Relaxed crystal structures

Cd4SnAs4 (P-43m), relaxed in r2SCAN+rVV10:
{"group": "P-43m", "cell": {"a": 6.217}, "sites": [["Sn", "1a", 0, 0, 0], ["Cd", "3c", 0, 0.5, 0.5], ["Cd", "1b", 0.5, 0.5, 0.5], ["As", "4e", 0.2466, 0.2466, 0.2466]]}

Cd2Sn7 (P-43m), relaxed in r2SCAN+rVV10:
{"group": "P-43m", "cell": {"a": 6.641}, "sites": [["Cd", "1a", 0, 0, 0], ["Sn", "3c", 0, 0.5, 0.5], ["Cd", "1b", 0.5, 0.5, 0.5], ["Sn", "4e", 0.2393, 0.2393, 0.2393]]}

CdSn3As2 (P3m1), relaxed in r2SCAN+rVV10:
{"group": "P3m1", "cell": {"a": 4.431, "c": 10.777}, "sites": [["As", "1a", 0, 0, 0], ["Cd", "1b", "1/3", "2/3", 0.0489], ["As", "1b", "1/3", "2/3", 0.3055], ["Sn", "1c", "2/3", "1/3", 0.3984], ["Sn", "1c", "2/3", "1/3", 0.6608], ["Sn", "1a", 0, 0, 0.761]]}

CdSn2 (R-3m), relaxed in r2SCAN+rVV10:
{"group": "R-3m", "cell": {"a": 4.544, "c": 19.527}, "sites": [["Cd", "3a", 0, 0, 0], ["Sn", "6c", 0, 0, 0.1408]]}

CdSnAs (R-3m), relaxed in r2SCAN+rVV10:
{"group": "R-3m", "cell": {"a": 4.569, "c": 28.795}, "sites": [["Sn", "6c", 0, 0, 0.1835], ["As", "6c", 0, 0, 0.2747], ["Cd", "6c", 0, 0, 0.3819]]}

CdSnAs (P63mc), relaxed in r2SCAN+rVV10:
{"group": "P6_3mc", "cell": {"a": 4.561, "c": 19.293}, "sites": [["As", "2b", "1/3", "2/3", 0.0161], ["Cd", "2a", 0, 0, 0.0321], ["Cd", "2b", "1/3", "2/3", 0.1764], ["As", "2a", 0, 0, 0.1918], ["Sn", "2a", 0, 0, 0.3277], ["Sn", "2b", "1/3", "2/3", 0.879]]}

CdSnAs (P-3m1), relaxed in r2SCAN+rVV10:
{"group": "P-3m1", "cell": {"a": 4.557, "c": 9.663}, "sites": [["Cd", "2c", 0, 0, 0.1633], ["As", "2d", "1/3", "2/3", 0.175], ["Sn", "2d", "1/3", "2/3", 0.4476]]}

BeCdSn2As2 (P63mc), relaxed in r2SCAN+rVV10:
{"group": "P6_3mc", "cell": {"a": 4.347, "c": 19.447}, "sites": [["As", "2b", "1/3", "2/3", 0.016], ["Cd", "2a", 0, 0, 0.0372], ["Be", "2b", "1/3", "2/3", 0.1808], ["As", "2a", 0, 0, 0.1889], ["Sn", "2a", 0, 0, 0.3244], ["Sn", "2b", "1/3", "2/3", 0.8817]]}

CdSnAs (P63mc), relaxed in r2SCAN+rVV10:
{"group": "P6_3mc", "cell": {"a": 4.563, "c": 19.059}, "sites": [["Cd", "2b", "1/3", "2/3", 0.0157], ["As", "2a", 0, 0, 0.0316], ["Sn", "2a", 0, 0, 0.1688], ["Sn", "2b", "1/3", "2/3", 0.7198], ["As", "2b", "1/3", "2/3", 0.8585], ["Cd", "2b", "1/3", "2/3", 0.37]]}

CdSn2As (P-3m1), relaxed in r2SCAN+rVV10:
{"group": "P-3m1", "cell": {"a": 4.58, "c": 13.368}, "sites": [["Cd", "2d", "1/3", "2/3", 0.8954], ["As", "2d", "1/3", "2/3", 0.1258], ["Sn", "2d", "1/3", "2/3", 0.3224], ["Sn", "2c", 0, 0, 0.3946]]}
